Relaxed surfaces of LiSi8Y7 (Pmmn)

Miller indices refer to the conventional cell with roughly a = 4.3 Å, b = 3.8 Å, c = 41.6 Å. A slab's termination, or an adsorbate's site, needn't be the most stable one. Unless it was free, the lattice is the bulk crystal's, which may come from another functional.

A (001) slab with LiSi4Y3 beyond the crystal's formula (Li4Si28Y24), relaxed in r2SCAN:
56
Lattice="3.8291 0 0 0 4.2898 0 0 0 86.3544" pbc="T T F"
Li 2.872 1.072 7.895
Si 0.957 3.217 8.459
Si 2.872 3.217 9.946
Y 0.957 1.072 10.559
Y 2.872 3.217 12.936
Si 0.957 1.072 13.608
Si 2.872 1.072 15.208
Y 0.957 3.217 15.898
Y 2.872 1.072 18.211
Si 0.957 3.217 18.899
Si 2.872 3.217 20.496
Y 0.957 1.072 21.183
Y 2.872 3.217 23.495
Si 0.957 1.072 24.183
Si 2.872 1.072 25.779
Y 0.957 3.217 26.467
Y 2.872 1.072 28.779
Si 0.957 3.217 29.466
Si 2.872 3.217 31.063
Y 0.957 1.072 31.75
Y 2.872 3.217 34.065
Si 0.957 1.072 34.755
Si 2.872 1.072 36.353
Y 0.957 3.217 37.027
Y 2.872 1.072 39.402
Si 0.957 3.217 40.009
Si 2.872 3.217 41.475
Li 0.957 1.072 42.202
Li 2.872 3.217 44.152
Si 0.957 1.072 44.88
Si 2.872 1.072 46.345
Y 0.957 3.217 46.953
Y 2.872 1.072 49.328
Si 0.957 3.217 50.001
Si 2.872 3.217 51.599
Y 0.957 1.072 52.289
Y 2.872 3.217 54.604
Si 0.957 1.072 55.291
Si 2.872 1.072 56.888
Y 0.957 3.217 57.576
Y 2.872 1.072 59.888
Si 0.957 3.217 60.575
Si 2.872 3.217 62.172
Y 0.957 1.072 62.859
Y 2.872 3.217 65.171
Si 0.957 1.072 65.859
Si 2.872 1.072 67.455
Y 0.957 3.217 68.143
Y 2.872 1.072 70.456
Si 0.957 3.217 71.147
Si 2.872 3.217 72.746
Y 0.957 1.072 73.419
Y 2.872 3.217 75.796
Si 0.957 1.072 76.408
Si 2.872 1.072 77.895
Li 0.957 3.217 78.459
